Relaxed point defects in SnS (P213)

Each is one defect in a periodic cell, named by the atoms that it adds and removes. Nearby atoms may have rearranged, and its site needn't be the most stable one. Unless it was free, the lattice is the bulk crystal's, which may come from another functional.

One interstitial H atom (HS24Sn24, charge +1), loosely relaxed in HSE06:
49
Lattice="-5.967 -5.967 5.967 -5.967 5.967 5.967 -5.967 0 -11.934" pbc="T T T"
S -5.544 -0.451 -9.507
S -8.538 -2.497 -8.332
S -9.452 0.497 -6.546
Sn -6.018 -0.083 -6.025
Sn -8.964 -3.061 -5.856
Sn -8.945 2.975 -5.941
S -12.398 -3.433 -5.436
S -6.456 2.405 -5.421
S -12.436 2.557 -5.392
S -11.487 -0.426 -3.587
S -5.476 -0.579 -3.543
Sn -9.043 0.164 -3.146
Sn -11.892 -2.928 -2.962
Sn -2.994 0.01 -3.036
Sn -11.981 3.037 -2.894
Sn -5.986 2.957 -2.938
S -14.394 -2.506 -2.456
S -8.517 3.433 -2.48
S -8.254 -2.324 -2.19
H -7.479 -1.514 -1.443
S -9.457 -5.584 -0.575
S -15.396 0.455 -0.569
S -9.43 0.473 -0.614
S -3.465 0.522 -0.561
Sn -11.936 -0.065 -0.114
Sn -5.949 0.047 -0.044
Sn -8.983 2.942 0.046
Sn -9.027 -3.218 0.31
S -12.409 2.415 0.526
S -6.471 2.503 0.546
S -6.483 -3.506 0.574
S -11.469 -0.55 2.378
S -5.522 -0.489 2.423
Sn -14.964 -0.045 2.886
Sn -8.965 -0.008 2.901
Sn -3.005 -0.022 2.906
Sn -11.692 2.867 2.924
Sn -5.966 2.995 3.042
Sn -5.959 -2.976 3.057
S -8.477 -2.468 3.551
S -8.476 3.515 3.56
S -9.443 0.52 5.38
Sn -6.014 0.086 5.847
Sn -5.997 -5.939 5.884
Sn -11.937 -0.014 5.9
Sn -8.951 -2.958 6.049
Sn -8.975 2.994 6.052
S -11.457 -0.502 8.393
Sn -8.945 -0.016 8.863

One interstitial H atom (HS24Sn24, atomic moments summing to 0.5 μB), loosely relaxed in HSE06:
49
Lattice="-5.967 -5.967 5.967 -5.967 5.967 5.967 -5.967 0 -11.934" pbc="T T T"
S -5.424 -0.437 -9.514
S -8.388 -2.468 -8.43
S -9.5 0.509 -6.593
Sn -6.045 -0.075 -6.082
Sn -8.839 -2.997 -5.966
Sn -9.003 2.956 -5.89
S -6.523 2.397 -5.404
S -12.315 -3.394 -5.34
S -5.539 -0.543 -3.583
S -11.586 -0.355 -3.604
Sn -3.035 -0.019 -3.164
Sn -9.068 0.161 -3.188
Sn -11.849 3.038 -2.987
Sn -5.995 -3.004 -2.944
Sn -5.881 2.862 -2.935
Sn -11.956 -2.833 -2.831
S -8.598 -2.419 -2.684
S -14.512 -2.474 -2.412
S -8.384 3.47 -2.42
H -8.635 -2.387 -1.329
S -3.387 0.543 -0.668
S -9.528 -5.559 -0.59
S -9.331 0.446 -0.639
S -15.347 0.505 -0.572
Sn -11.808 -0.119 -0.062
Sn -5.896 0.004 -0.13
Sn -8.921 2.94 0.042
S -12.313 2.381 0.539
S -6.404 2.471 0.547
S -6.637 -3.53 0.658
Sn -9.24 -3.419 0.903
S -11.313 -0.613 2.409
S -5.4 -0.509 2.353
Sn -14.842 -0.038 2.917
Sn -2.93 0.018 2.883
Sn -5.827 -2.971 3.03
Sn -8.875 0.062 3.011
Sn -6.051 2.942 3.065
S -8.589 3.396 3.535
S -8.282 -2.369 3.672
S -9.532 0.484 5.467
Sn -6.062 0.114 5.814
Sn -5.944 -5.876 5.916
Sn -12.052 -0.014 5.955
Sn -9.039 2.974 6.032
Sn -8.871 -2.988 6.097
S -6.504 2.599 6.479
S -11.563 -0.527 8.45
Sn -9.037 -0.01 8.859

One interstitial H atom (HS24Sn24, charge -1), relaxed in HSE06:
49
Lattice="-5.967 -5.967 5.967 -5.967 5.967 5.967 -5.967 0 -11.934" pbc="T T T"
S -5.514 -0.436 -9.536
S -8.501 -2.374 -8.151
S -9.541 0.645 -6.638
Sn -6.139 -0.241 -5.983
Sn -8.965 3.088 -6.003
Sn -8.881 -2.809 -5.559
S -12.394 -3.467 -5.48
S -6.556 2.308 -5.413
S -12.456 2.52 -5.299
H -7.942 -1.113 -5.004
S -11.228 -0.491 -3.609
S -5.402 -0.589 -3.531
Sn -8.7 0.011 -3.112
Sn -11.788 -2.973 -3.015
Sn -14.865 -0.001 -3.026
Sn -2.918 -0.044 -3.049
Sn -6.087 2.876 -2.946
Sn -11.988 3.09 -2.806
S -14.3 -2.492 -2.512
S -8.344 -2.444 -2.369
S -8.545 3.519 -2.385
S -9.446 -5.459 -0.559
S -15.343 0.435 -0.589
S -3.47 0.471 -0.578
S -9.418 0.524 -0.537
Sn -11.9 -0.034 -0.079
Sn -5.997 0.034 -0.097
Sn -8.989 -3.025 0.069
Sn -8.981 2.97 0.113
S -6.476 -3.491 0.568
S -6.449 2.499 0.594
S -12.382 2.411 0.656
S -11.496 -0.62 2.416
S -5.546 -0.498 2.396
Sn -8.996 -0.063 2.893
Sn -14.933 0.038 2.95
Sn -3.027 -0.005 2.881
Sn -5.956 -2.982 3.043
Sn -11.834 2.93 3.115
Sn -5.909 3.012 3.069
S -8.489 -2.531 3.539
S -8.416 3.46 3.609
S -9.463 0.483 5.383
Sn -11.975 0 5.887
Sn -6.007 0.066 5.936
Sn -8.941 -3.023 6.041
Sn -8.972 2.943 6.081
S -11.402 -0.499 8.359
Sn -11.853 0.003 11.804
